Relaxed structures from a DFT study of the etch step (*O)3ZrF + H2O(g) → (*O)2ZrF(OH)···*OH (H2O adding across the Zr-O back bond; Zr in place of the reacting Si atom) on α-cristobalite SiO2(101) with 4.9 single silanols per nm²

They can include metastable forms, forms that only their symmetry keeps from distorting, and reference structures, such as a clean host or a free molecule. Many lattices were held, and may come from another functional. Learned potentials proposed many of the starting structures, and made any amorphous part.

A slab (1 F, 15 H, 63 O, 31 Si and 1 Zr atoms), relaxed in r2SCAN+rVV10 with the first 40 atoms held:
111
Lattice="12.8567 0 0 -2.0524 12.6918 0 0 0 25" pbc="T T F"
H 7.08 2.814 6
H 3.353 5.987 6
H -0.375 9.16 6
H 8.755 12.333 6
H 1.73 0.184 6.474
H 10.859 3.357 6.474
H 7.132 6.53 6.474
H 3.405 9.703 6.474
O 5.86 1.102 7.332
O 2.133 4.275 7.332
O 11.262 7.448 7.332
O 7.535 10.621 7.332
Si 6.589 2.542 7.355
Si 2.862 5.715 7.355
Si -0.866 8.888 7.355
Si 8.264 12.061 7.355
Si 2.254 0.295 7.843
O 9.267 0.518 7.774
Si 11.383 3.467 7.843
O 5.539 3.691 7.774
Si 7.656 6.64 7.843
O 1.812 6.864 7.774
Si 3.929 9.813 7.843
O 10.941 10.037 7.774
O 0 2.816 7.898
O 9.129 5.989 7.898
O 5.402 9.162 7.898
O 1.675 12.335 7.898
Si 5.232 0.017 8.345
O 2.383 1.84 8.29
Si 1.505 3.19 8.345
O 11.512 5.013 8.29
Si 10.634 6.363 8.345
O 7.785 8.186 8.29
Si 6.907 9.536 8.345
O 4.058 11.358 8.29
O 7.806 2.577 8.414
O 4.078 5.75 8.414
O 0.351 8.923 8.414
O 9.481 12.096 8.414
Si 1.65 8.065 8.85
Si 10.778 11.238 8.85
Si 9.108 1.719 8.856
O 10.409 2.676 8.863
Si 5.379 4.892 8.854
O 6.681 5.847 8.863
O 2.954 9.021 8.869
O -0.773 12.189 8.866
O 5.232 0.616 9.848
O 1.549 3.877 9.803
O 10.676 7.024 9.814
O 6.897 10.151 9.84
O 5.201 4.301 10.348
O 1.439 7.485 10.343
O 10.549 10.666 10.342
O 8.942 1.158 10.365
Si 4.428 0.44 11.236
O 0.183 2.176 11.213
Si 0.889 3.63 11.247
O 9.119 5.443 11.203
Si 9.979 6.812 11.246
O 5.596 8.326 11.23
O 1.606 11.7 11.234
Si 6.235 9.815 11.274
O 3.382 1.665 11.419
O -0.174 4.801 11.57
O 9.008 8.056 11.57
O 5.115 10.896 11.693
Si 9.51 1.458 11.862
Si 5.685 4.436 11.89
Si 1.926 7.683 11.874
Si 11.042 10.867 11.869
O 10.968 0.803 12.07
O 9.658 3.047 12.124
O 7.18 3.86 12.104
O 3.398 7.067 12.082
O -0.382 10.149 12.079
O -1.592 12.428 12.227
Si 12.515 1.136 12.345
Si 8.708 4.338 12.32
O 2.023 9.253 12.262
Si 1.144 10.604 12.333
O 2.043 3.706 12.386
O 5.739 5.973 12.365
O 11.127 6.776 12.388
Si 4.95 7.38 12.388
O 7.389 9.948 12.414
O 5.438 0.524 12.495
Si 3.295 2.715 12.661
Si -0.405 5.911 12.73
O 4.654 3.576 12.796
O 0.871 6.905 12.828
Si 8.738 9.122 12.759
O 8.508 0.779 12.924
O 9.97 10.169 12.858
Zr 4.962 12.24 13.099
O -0.113 1.807 13.812
O 8.922 4.988 13.801
O 5.072 8.103 13.832
O 1.379 11.338 13.777
O 2.907 1.919 14.033
H 0.807 1.781 14.126
H 9.827 4.938 14.144
O -0.754 5.177 14.142
H 3.324 1.058 14.17
H 5.953 8.209 14.211
O 8.44 8.36 14.162
H -0.361 4.31 14.302
H 8.77 7.461 14.272
H 1.398 10.78 14.56
F 4.759 11.585 14.889

A slab (1 F, 17 H, 64 O, 31 Si and 1 Zr atoms), relaxed in r2SCAN+rVV10 with the first 40 atoms held:
114
Lattice="12.8567 0 0 -2.0524 12.6918 0 0 0 25" pbc="T T F"
H 7.08 2.814 6
H 3.353 5.987 6
H -0.375 9.16 6
H 8.755 12.333 6
H 1.73 0.184 6.474
H 10.859 3.357 6.474
H 7.132 6.53 6.474
H 3.405 9.703 6.474
O 5.86 1.102 7.332
O 2.133 4.275 7.332
O 11.262 7.448 7.332
O 7.535 10.621 7.332
Si 6.589 2.542 7.355
Si 2.862 5.715 7.355
Si -0.866 8.888 7.355
Si 8.264 12.061 7.355
Si 2.254 0.295 7.843
O 9.267 0.518 7.774
Si 11.383 3.467 7.843
O 5.539 3.691 7.774
Si 7.656 6.64 7.843
O 1.812 6.864 7.774
Si 3.929 9.813 7.843
O 10.941 10.037 7.774
O 0 2.816 7.898
O 9.129 5.989 7.898
O 5.402 9.162 7.898
O 1.675 12.335 7.898
Si 5.232 0.017 8.345
O 2.383 1.84 8.29
Si 1.505 3.19 8.345
O 11.512 5.013 8.29
Si 10.634 6.363 8.345
O 7.785 8.186 8.29
Si 6.907 9.536 8.345
O 4.058 11.358 8.29
O 7.806 2.577 8.414
O 4.078 5.75 8.414
O 0.351 8.923 8.414
O 9.481 12.096 8.414
Si 10.779 11.24 8.847
Si 9.105 1.717 8.864
O 10.407 2.675 8.863
Si 5.378 4.89 8.852
O 6.679 5.848 8.865
Si 1.653 8.067 8.855
O 2.957 9.02 8.866
O -0.774 12.191 8.866
O 5.231 0.654 9.823
O 1.536 3.87 9.806
O 10.692 7.006 9.82
O 6.881 10.151 9.846
O 5.193 4.29 10.342
O 10.546 10.671 10.341
O 8.936 1.158 10.375
O 1.47 7.517 10.366
Si 4.433 0.442 11.208
O 0.112 2.203 11.219
Si 0.866 3.636 11.248
O 9.104 5.436 11.208
Si 9.984 6.79 11.243
O 1.642 11.686 11.181
O 5.56 8.355 11.251
Si 6.218 9.837 11.282
O 3.357 1.643 11.409
O 9.015 8.046 11.533
O -0.166 4.836 11.57
O 5.142 10.93 11.764
Si 9.464 1.457 11.889
Si 5.66 4.416 11.887
Si 1.92 7.74 11.908
Si 11.052 10.894 11.861
O 10.92 0.797 12.121
O 9.64 3.048 12.127
O 7.159 3.86 12.117
O -0.368 10.202 12.072
O 3.386 7.121 12.178
O -1.627 12.456 12.22
Si 8.688 4.334 12.328
O 5.712 5.963 12.344
O 2.032 9.306 12.298
Si 1.151 10.665 12.35
O 5.466 0.538 12.432
Si 12.469 1.156 12.358
O 2.022 3.686 12.385
O 11.107 6.772 12.408
Si 4.955 7.381 12.407
O 7.415 9.92 12.405
Si 3.27 2.684 12.655
Si -0.402 5.932 12.74
Si 8.782 9.103 12.723
O 4.626 3.56 12.791
O 0.848 6.954 12.836
O 9.993 10.158 12.844
O 8.443 0.822 12.961
Zr 4.919 12.246 13.207
O -0.132 1.827 13.82
O 8.906 4.98 13.811
O 1.255 11.409 13.79
O 5.243 8.06 13.867
O 2.883 1.885 14.024
H 6.784 10.389 13.991
H 3.175 0.964 14.096
H 0.793 1.798 14.117
H 9.814 4.921 14.144
O 8.442 8.363 14.135
O -0.733 5.187 14.15
H 6.121 7.85 14.216
H -0.34 4.318 14.296
H 2.114 11.43 14.253
H 8.928 7.563 14.364
O 6.176 10.903 14.562
F 3.755 11.784 14.762
H 5.618 10.258 15.019

A slab (1 F, 17 H, 64 O, 31 Si and 1 Zr atoms), relaxed in r2SCAN+rVV10 with the first 40 atoms held:
114
Lattice="12.8567 0 0 -2.0524 12.6918 0 0 0 25" pbc="T T F"
H 7.08 2.814 6
H 3.353 5.987 6
H -0.375 9.16 6
H 8.755 12.333 6
H 1.73 0.184 6.474
H 10.859 3.357 6.474
H 7.132 6.53 6.474
H 3.405 9.703 6.474
O 5.86 1.102 7.332
O 2.133 4.275 7.332
O 11.262 7.448 7.332
O 7.535 10.621 7.332
Si 6.589 2.542 7.355
Si 2.862 5.715 7.355
Si -0.866 8.888 7.355
Si 8.264 12.061 7.355
Si 2.254 0.295 7.843
O 9.267 0.518 7.774
Si 11.383 3.467 7.843
O 5.539 3.691 7.774
Si 7.656 6.64 7.843
O 1.812 6.864 7.774
Si 3.929 9.813 7.843
O 10.941 10.037 7.774
O 0 2.816 7.898
O 9.129 5.989 7.898
O 5.402 9.162 7.898
O 1.675 12.335 7.898
Si 5.232 0.017 8.345
O 2.383 1.84 8.29
Si 1.505 3.19 8.345
O 11.512 5.013 8.29
Si 10.634 6.363 8.345
O 7.785 8.186 8.29
Si 6.907 9.536 8.345
O 4.058 11.358 8.29
O 7.806 2.577 8.414
O 4.078 5.75 8.414
O 0.351 8.923 8.414
O 9.481 12.096 8.414
Si 9.107 1.721 8.841
Si 10.773 11.237 8.847
O 10.409 2.675 8.867
Si 5.378 4.891 8.856
O 6.683 5.843 8.864
Si 1.652 8.066 8.856
O 2.956 9.02 8.866
O -0.774 12.186 8.867
O 5.263 0.618 9.848
O 1.549 3.867 9.807
O 10.689 7.017 9.816
O 6.901 10.159 9.837
O 8.939 1.142 10.349
O 5.203 4.293 10.349
O 10.485 10.672 10.33
O 1.463 7.502 10.359
O 0.184 2.162 11.222
O 9.143 5.429 11.205
O 5.653 8.309 11.229
O 1.684 11.654 11.206
Si 4.491 0.401 11.252
Si 0.908 3.611 11.257
Si 10.005 6.798 11.252
Si 6.275 9.808 11.285
O 3.418 1.609 11.44
O -0.151 4.781 11.597
O 9.033 8.034 11.586
Si 9.543 1.461 11.804
Si 11.044 10.846 11.836
O 5.161 10.868 11.755
Si 5.685 4.415 11.893
Si 1.949 7.706 11.895
O -0.376 10.13 11.921
O 10.973 0.79 12.086
O 9.667 3.033 12.113
O 7.191 3.849 12.098
O 3.429 7.109 12.107
O -1.586 12.404 12.21
Si 12.535 1.112 12.349
Si 8.714 4.33 12.317
O 2.019 9.268 12.305
Si 1.113 10.606 12.312
O 2.071 3.665 12.384
O 5.739 5.949 12.371
O 11.153 6.759 12.393
Si 4.992 7.38 12.393
O 7.447 9.944 12.404
O 5.492 0.484 12.522
Si 3.317 2.664 12.671
Si -0.373 5.907 12.743
O 4.669 3.542 12.803
O 0.905 6.891 12.833
Si 8.775 9.109 12.768
O 8.495 0.76 12.867
O 10.021 10.136 12.868
Zr 4.767 11.966 13.326
H 8.79 0.705 13.807
O -0.104 1.763 13.824
O 8.942 4.945 13.808
O 5.185 8.099 13.835
O 1.094 11.335 13.769
O 2.915 1.868 14.041
H 3.175 0.936 14.09
H 0.817 1.753 14.137
H 9.86 4.933 14.121
O -0.736 5.188 14.161
H 6.084 8.133 14.186
O 8.449 8.358 14.173
H 8.846 7.495 14.333
H 1.872 11.11 14.309
H -0.3 4.352 14.359
F 3.585 10.892 14.446
O 5.894 12.378 14.952
H 5.779 12.036 15.84

A slab (1 F, 17 H, 64 O, 31 Si and 1 Zr atoms), relaxed in r2SCAN+rVV10 with the first 40 atoms held:
114
Lattice="12.8567 0 0 -2.0524 12.6918 0 0 0 25" pbc="T T F"
H 7.08 2.814 6
H 3.353 5.987 6
H -0.375 9.16 6
H 8.755 12.333 6
H 1.73 0.184 6.474
H 10.859 3.357 6.474
H 7.132 6.53 6.474
H 3.405 9.703 6.474
O 5.86 1.102 7.332
O 2.133 4.275 7.332
O 11.262 7.448 7.332
O 7.535 10.621 7.332
Si 6.589 2.542 7.355
Si 2.862 5.715 7.355
Si -0.866 8.888 7.355
Si 8.264 12.061 7.355
Si 2.254 0.295 7.843
O 9.267 0.518 7.774
Si 11.383 3.467 7.843
O 5.539 3.691 7.774
Si 7.656 6.64 7.843
O 1.812 6.864 7.774
Si 3.929 9.813 7.843
O 10.941 10.037 7.774
O 0 2.816 7.898
O 9.129 5.989 7.898
O 5.402 9.162 7.898
O 1.675 12.335 7.898
Si 5.232 0.017 8.345
O 2.383 1.84 8.29
Si 1.505 3.19 8.345
O 11.512 5.013 8.29
Si 10.634 6.363 8.345
O 7.785 8.186 8.29
Si 6.907 9.536 8.345
O 4.058 11.358 8.29
O 7.806 2.577 8.414
O 4.078 5.75 8.414
O 0.351 8.923 8.414
O 9.481 12.096 8.414
Si 5.381 4.892 8.843
Si 9.105 1.716 8.859
O 10.408 2.674 8.862
O 6.679 5.851 8.866
Si 1.654 8.066 8.852
O 2.954 9.023 8.867
Si 10.776 11.239 8.851
O -0.774 12.189 8.867
O 5.227 0.642 9.831
O 1.552 3.847 9.821
O 10.693 7.02 9.814
O 6.865 10.182 9.83
O 5.206 4.273 10.325
O 10.537 10.674 10.347
O 8.926 1.151 10.362
O 1.488 7.482 10.353
Si 4.433 0.436 11.218
O 0.172 2.137 11.228
O 9.169 5.395 11.188
Si 10.001 6.781 11.243
O 5.543 8.418 11.233
O 1.609 11.697 11.198
Si 0.894 3.584 11.265
Si 6.206 9.915 11.286
O 3.377 1.661 11.424
O -0.151 4.771 11.596
O 9.004 8.004 11.561
Si 5.718 4.433 11.849
O 5.144 10.996 11.785
Si 9.492 1.41 11.864
Si 1.946 7.699 11.892
Si 11.051 10.834 11.872
O 10.953 0.74 12.034
O -0.362 10.138 12.036
O 9.675 3.001 12.136
O 7.203 3.849 12.084
O 3.422 7.097 12.175
Si 12.485 1.092 12.345
Si 8.739 4.302 12.31
O 5.79 5.992 12.257
Si 4.995 7.385 12.344
O 2.045 9.268 12.267
Si 1.156 10.615 12.323
O -1.599 12.391 12.28
O 2.031 3.628 12.428
O 11.147 6.758 12.386
O 7.416 9.946 12.379
O 5.437 0.542 12.464
Si 3.344 2.708 12.665
Si -0.381 5.901 12.736
Si 8.731 9.092 12.726
O 4.673 3.619 12.78
O 0.889 6.9 12.825
O 8.507 0.756 12.944
O 9.998 10.092 12.856
Zr 4.898 12.327 13.295
O -0.191 1.778 13.817
O 8.938 4.969 13.787
O 5.313 8.004 13.844
O 1.388 11.239 13.808
H 1.122 12.155 13.95
O 3.111 1.902 14.075
H 9.837 4.914 14.141
H 6.257 7.956 14.086
O 8.357 8.31 14.116
H 0.674 1.67 14.23
O -0.723 5.18 14.158
H -0.351 4.302 14.302
H 8.793 7.464 14.275
H 4.966 9.513 14.275
O 4.893 10.477 14.521
H 3.902 1.772 14.611
F 6.436 0.187 15.115
H 4.519 10.584 15.402

A slab (1 F, 17 H, 64 O, 31 Si and 1 Zr atoms), relaxed in r2SCAN+rVV10 with the first 40 atoms held:
114
Lattice="12.8567 0 0 -2.0524 12.6918 0 0 0 25" pbc="T T F"
H 7.08 2.814 6
H 3.353 5.987 6
H -0.375 9.16 6
H 8.755 12.333 6
H 1.73 0.184 6.474
H 10.859 3.357 6.474
H 7.132 6.53 6.474
H 3.405 9.703 6.474
O 5.86 1.102 7.332
O 2.133 4.275 7.332
O 11.262 7.448 7.332
O 7.535 10.621 7.332
Si 6.589 2.542 7.355
Si 2.862 5.715 7.355
Si -0.866 8.888 7.355
Si 8.264 12.061 7.355
Si 2.254 0.295 7.843
O 9.267 0.518 7.774
Si 11.383 3.467 7.843
O 5.539 3.691 7.774
Si 7.656 6.64 7.843
O 1.812 6.864 7.774
Si 3.929 9.813 7.843
O 10.941 10.037 7.774
O 0 2.816 7.898
O 9.129 5.989 7.898
O 5.402 9.162 7.898
O 1.675 12.335 7.898
Si 5.232 0.017 8.345
O 2.383 1.84 8.29
Si 1.505 3.19 8.345
O 11.512 5.013 8.29
Si 10.634 6.363 8.345
O 7.785 8.186 8.29
Si 6.907 9.536 8.345
O 4.058 11.358 8.29
O 7.806 2.577 8.414
O 4.078 5.75 8.414
O 0.351 8.923 8.414
O 9.481 12.096 8.414
Si 5.38 4.89 8.845
Si 1.654 8.066 8.85
Si 10.776 11.238 8.85
Si 9.107 1.717 8.859
O 10.408 2.677 8.862
O 6.678 5.851 8.866
O 2.953 9.024 8.868
O -0.773 12.188 8.867
O 5.223 0.629 9.84
O 1.544 3.872 9.806
O 10.691 7.02 9.815
O 6.867 10.179 9.831
O 5.2 4.269 10.325
O 1.485 7.479 10.35
O 10.54 10.66 10.341
O 8.947 1.156 10.365
Si 4.431 0.462 11.235
O 0.184 2.163 11.222
Si 0.885 3.621 11.25
O 9.137 5.419 11.188
Si 9.985 6.795 11.239
O 5.52 8.435 11.238
O 1.605 11.721 11.239
Si 6.195 9.927 11.284
O 3.384 1.693 11.416
O 8.998 8.03 11.544
O -0.178 4.796 11.57
O 5.142 11.023 11.767
Si 9.501 1.435 11.869
Si 5.697 4.433 11.854
Si 1.933 7.698 11.889
Si 11.036 10.847 11.868
O 10.966 0.788 12.073
O 9.663 3.029 12.13
O 7.185 3.856 12.092
O -0.38 10.14 12.066
O 5.778 5.999 12.24
O 3.408 7.105 12.189
O -1.607 12.405 12.242
Si 8.717 4.321 12.31
Si 4.983 7.389 12.342
O 2.024 9.271 12.263
Si 1.139 10.622 12.326
Si 12.51 1.12 12.35
O 2.033 3.71 12.394
O 11.124 6.77 12.392
O 7.396 9.952 12.388
O 5.424 0.565 12.494
Si 3.306 2.74 12.66
Si -0.403 5.909 12.728
Si 8.72 9.104 12.72
O 4.65 3.632 12.788
O 0.867 6.913 12.824
O 8.507 0.772 12.934
O 9.979 10.115 12.857
Zr 4.902 12.343 13.29
O -0.106 1.79 13.818
O 8.92 4.993 13.785
O 5.313 7.997 13.846
O 1.349 11.345 13.78
O 2.944 1.965 14.05
H 0.814 1.763 14.126
H 9.817 4.921 14.144
O -0.735 5.178 14.146
H 6.26 7.952 14.078
O 8.357 8.307 14.105
H 8.778 7.449 14.242
H 4.922 9.484 14.239
H 3.482 1.193 14.264
H -0.357 4.302 14.29
O 4.748 10.446 14.452
H 1.164 10.816 14.56
F 6.611 0.134 15.162
H 4.652 10.582 15.4

A slab (1 F, 17 H, 64 O, 31 Si and 1 Zr atoms), relaxed in r2SCAN+rVV10 with the first 40 atoms held:
114
Lattice="12.8567 0 0 -2.0524 12.6918 0 0 0 25" pbc="T T F"
H 7.08 2.814 6
H 3.353 5.987 6
H -0.375 9.16 6
H 8.755 12.333 6
H 1.73 0.184 6.474
H 10.859 3.357 6.474
H 7.132 6.53 6.474
H 3.405 9.703 6.474
O 5.86 1.102 7.332
O 2.133 4.275 7.332
O 11.262 7.448 7.332
O 7.535 10.621 7.332
Si 6.589 2.542 7.355
Si 2.862 5.715 7.355
Si -0.866 8.888 7.355
Si 8.264 12.061 7.355
Si 2.254 0.295 7.843
O 9.267 0.518 7.774
Si 11.383 3.467 7.843
O 5.539 3.691 7.774
Si 7.656 6.64 7.843
O 1.812 6.864 7.774
Si 3.929 9.813 7.843
O 10.941 10.037 7.774
O 0 2.816 7.898
O 9.129 5.989 7.898
O 5.402 9.162 7.898
O 1.675 12.335 7.898
Si 5.232 0.017 8.345
O 2.383 1.84 8.29
Si 1.505 3.19 8.345
O 11.512 5.013 8.29
Si 10.634 6.363 8.345
O 7.785 8.186 8.29
Si 6.907 9.536 8.345
O 4.058 11.358 8.29
O 7.806 2.577 8.414
O 4.078 5.75 8.414
O 0.351 8.923 8.414
O 9.481 12.096 8.414
Si 1.647 8.067 8.85
Si 10.779 11.24 8.847
Si 9.105 1.717 8.867
O 10.409 2.673 8.863
Si 5.377 4.891 8.855
O 6.68 5.848 8.866
O 2.959 9.013 8.869
O -0.772 12.191 8.866
O 5.247 0.651 9.824
O 1.556 3.867 9.806
O 10.701 7.011 9.817
O 6.891 10.123 9.858
O 1.411 7.509 10.347
O 10.552 10.677 10.342
O 8.934 1.174 10.386
O 5.184 4.32 10.356
Si 4.479 0.402 11.219
O 0.153 2.165 11.194
Si 0.893 3.602 11.244
O 9.144 5.399 11.181
Si 10.011 6.763 11.243
O 1.726 11.629 11.176
O 5.618 8.332 11.335
Si 6.281 9.813 11.318
O 3.378 1.578 11.437
O -0.153 4.784 11.575
O 9.03 8.002 11.561
O 5.198 10.901 11.791
Si 9.478 1.448 11.9
Si 5.655 4.41 11.903
Si 1.91 7.687 11.874
Si 11.087 10.882 11.855
O 3.377 7.027 12.027
O -0.326 10.192 12.025
O 10.942 0.792 12.091
O 7.164 3.865 12.091
O 9.638 3.036 12.182
O -1.599 12.442 12.237
Si 12.49 1.139 12.342
Si 8.691 4.334 12.321
O 2.055 9.241 12.304
Si 1.196 10.617 12.336
O 5.521 0.504 12.435
O 2.048 3.644 12.382
O 5.68 5.936 12.439
O 11.142 6.732 12.396
Si 4.91 7.35 12.404
O 7.492 9.896 12.42
Si 3.288 2.637 12.666
Si -0.384 5.881 12.746
O 4.643 3.515 12.794
O 0.876 6.895 12.839
Si 8.856 9.065 12.759
O 10.05 10.141 12.848
O 8.484 0.784 12.979
Zr 4.96 12.207 13.234
O -0.134 1.839 13.798
O 8.859 5.039 13.786
O 1.287 11.358 13.779
O 5.038 8.099 13.858
O 2.899 1.856 14.044
H 6.892 10.406 13.985
H 3.17 0.928 14.112
H 0.782 1.798 14.122
H -0.413 4.213 14.238
H 9.755 5.022 14.152
O -0.702 5.131 14.154
H 8.556 7.395 14.216
O 8.682 8.352 14.199
H 2.143 11.381 14.247
H 4.702 7.601 14.609
O 6.232 10.847 14.562
F 3.783 11.717 14.77
H 5.707 10.124 14.934

A slab (1 F, 17 H, 64 O, 31 Si and 1 Zr atoms), relaxed in r2SCAN+rVV10 with the first 40 atoms held:
114
Lattice="12.8567 0 0 -2.0524 12.6918 0 0 0 25" pbc="T T F"
H 7.08 2.814 6
H 3.353 5.987 6
H -0.375 9.16 6
H 8.755 12.333 6
H 1.73 0.184 6.474
H 10.859 3.357 6.474
H 7.132 6.53 6.474
H 3.405 9.703 6.474
O 5.86 1.102 7.332
O 2.133 4.275 7.332
O 11.262 7.448 7.332
O 7.535 10.621 7.332
Si 6.589 2.542 7.355
Si 2.862 5.715 7.355
Si -0.866 8.888 7.355
Si 8.264 12.061 7.355
Si 2.254 0.295 7.843
O 9.267 0.518 7.774
Si 11.383 3.467 7.843
O 5.539 3.691 7.774
Si 7.656 6.64 7.843
O 1.812 6.864 7.774
Si 3.929 9.813 7.843
O 10.941 10.037 7.774
O 0 2.816 7.898
O 9.129 5.989 7.898
O 5.402 9.162 7.898
O 1.675 12.335 7.898
Si 5.232 0.017 8.345
O 2.383 1.84 8.29
Si 1.505 3.19 8.345
O 11.512 5.013 8.29
Si 10.634 6.363 8.345
O 7.785 8.186 8.29
Si 6.907 9.536 8.345
O 4.058 11.358 8.29
O 7.806 2.577 8.414
O 4.078 5.75 8.414
O 0.351 8.923 8.414
O 9.481 12.096 8.414
Si 1.648 8.064 8.846
Si 9.108 1.72 8.853
O 10.408 2.677 8.863
Si 5.379 4.892 8.854
O 6.68 5.849 8.863
O 2.955 9.017 8.869
Si 10.779 11.238 8.853
O -0.774 12.192 8.864
O 5.236 0.62 9.846
O 1.55 3.88 9.802
O 10.675 7.024 9.814
O 6.887 10.147 9.844
O 1.429 7.457 10.326
O 8.943 1.156 10.361
O 5.204 4.31 10.353
O 10.564 10.672 10.351
Si 4.428 0.44 11.233
O 0.185 2.177 11.208
Si 0.891 3.632 11.246
O 9.102 5.459 11.204
Si 9.977 6.819 11.246
O 1.615 11.701 11.231
O 5.591 8.339 11.26
Si 6.242 9.825 11.288
O 3.384 1.667 11.416
O -0.174 4.801 11.571
O 9.015 8.07 11.567
O 5.13 10.91 11.723
Si 9.52 1.473 11.849
Si 5.684 4.435 11.896
Si 1.914 7.671 11.852
Si 11.068 10.874 11.878
O 10.971 0.81 12.065
O 9.666 3.062 12.099
O 7.181 3.863 12.112
O 3.385 7.039 12.064
O -0.355 10.17 12.091
O 2.049 9.241 12.204
O -1.587 12.438 12.238
Si 12.518 1.143 12.346
Si 8.709 4.346 12.318
O 2.044 3.704 12.386
O 5.738 5.975 12.378
O 11.122 6.772 12.389
Si 4.928 7.366 12.378
O 7.401 9.956 12.42
Si 1.183 10.602 12.353
O 5.449 0.546 12.488
Si 3.294 2.709 12.663
Si -0.408 5.91 12.731
O 4.652 3.577 12.8
O 0.866 6.907 12.823
Si 8.754 9.133 12.761
O 8.51 0.809 12.916
O 9.987 10.173 12.86
Zr 4.972 12.28 13.101
O -0.122 1.828 13.808
O 8.934 4.98 13.803
O 5.01 8.084 13.846
O 1.475 11.247 13.808
O 2.905 1.911 14.033
H 0.79 1.788 14.139
H 9.841 4.931 14.14
O -0.758 5.174 14.141
H 3.309 1.045 14.178
H 5.893 8.179 14.228
O 8.436 8.368 14.16
H -0.367 4.306 14.299
H 8.823 7.496 14.303
H 1.944 10.632 14.439
H 3.497 9.025 14.821
F 4.865 11.665 14.939
O 2.976 9.665 15.334
H 3.64 10.306 15.626

A slab (1 F, 17 H, 64 O, 31 Si and 1 Zr atoms), relaxed in r2SCAN+rVV10 with the first 40 atoms held:
114
Lattice="12.8567 0 0 -2.0524 12.6918 0 0 0 25" pbc="T T F"
H 7.08 2.814 6
H 3.353 5.987 6
H -0.375 9.16 6
H 8.755 12.333 6
H 1.73 0.184 6.474
H 10.859 3.357 6.474
H 7.132 6.53 6.474
H 3.405 9.703 6.474
O 5.86 1.102 7.332
O 2.133 4.275 7.332
O 11.262 7.448 7.332
O 7.535 10.621 7.332
Si 6.589 2.542 7.355
Si 2.862 5.715 7.355
Si -0.866 8.888 7.355
Si 8.264 12.061 7.355
Si 2.254 0.295 7.843
O 9.267 0.518 7.774
Si 11.383 3.467 7.843
O 5.539 3.691 7.774
Si 7.656 6.64 7.843
O 1.812 6.864 7.774
Si 3.929 9.813 7.843
O 10.941 10.037 7.774
O 0 2.816 7.898
O 9.129 5.989 7.898
O 5.402 9.162 7.898
O 1.675 12.335 7.898
Si 5.232 0.017 8.345
O 2.383 1.84 8.29
Si 1.505 3.19 8.345
O 11.512 5.013 8.29
Si 10.634 6.363 8.345
O 7.785 8.186 8.29
Si 6.907 9.536 8.345
O 4.058 11.358 8.29
O 7.806 2.577 8.414
O 4.078 5.75 8.414
O 0.351 8.923 8.414
O 9.481 12.096 8.414
Si 5.38 4.893 8.847
Si 1.651 8.062 8.849
Si 9.104 1.716 8.86
O 10.407 2.671 8.867
O 6.676 5.857 8.862
O 2.953 9.023 8.865
Si 10.781 11.238 8.855
O -0.774 12.193 8.862
O 1.541 3.9 9.792
O 10.656 7.041 9.809
O 6.92 10.167 9.832
O 5.239 0.61 9.851
O 5.216 4.293 10.333
O 1.472 7.446 10.33
O 8.899 1.114 10.358
O 10.581 10.67 10.354
H 5.455 12.024 10.835
O 0.155 2.236 11.205
Si 0.869 3.685 11.237
O 9.097 5.485 11.215
Si 9.951 6.857 11.243
Si 4.429 0.505 11.257
O 5.36 8.647 11.348
Si 6.236 9.998 11.279
O 1.557 11.795 11.274
O 3.441 1.786 11.425
O -0.185 4.872 11.545
O 5.288 11.335 11.501
O 8.978 8.111 11.553
Si 9.475 1.445 11.866
Si 5.686 4.549 11.862
Si 1.912 7.725 11.865
Si 11.057 10.911 11.887
O 10.956 0.831 12.021
O 9.601 3.049 12.052
O 2.041 9.31 12.122
O 7.155 3.953 12.155
O 5.78 6.139 12.155
O 3.371 7.109 12.186
O -0.369 10.226 12.165
O -1.606 12.482 12.207
Si 12.492 1.182 12.325
Si 8.707 4.364 12.327
O 2.013 3.767 12.38
O 11.098 6.835 12.385
Si 4.92 7.48 12.4
O 7.364 10.019 12.428
Si 1.176 10.654 12.372
O 5.459 0.589 12.483
Si 3.31 2.838 12.665
Si -0.426 5.975 12.714
Si 8.718 9.18 12.745
O 4.619 3.782 12.804
O 0.833 6.986 12.819
O 8.528 0.76 12.95
O 9.955 10.212 12.85
Zr 4.834 12.552 13.594
O -0.153 1.85 13.796
O 8.982 4.972 13.81
O 5.181 8.034 13.914
O 1.467 11.199 13.871
H 0.748 1.788 14.149
O 2.947 2.078 14.057
H 9.899 4.934 14.122
O -0.776 5.226 14.118
O 8.373 8.408 14.136
H 6.103 8.026 14.216
H 4.631 9.791 14.197
O 4.401 10.735 14.17
H 2.316 10.905 14.242
H -0.344 4.383 14.299
H 8.859 7.602 14.344
H 3.566 1.427 14.405
F 6.503 0.826 15.205
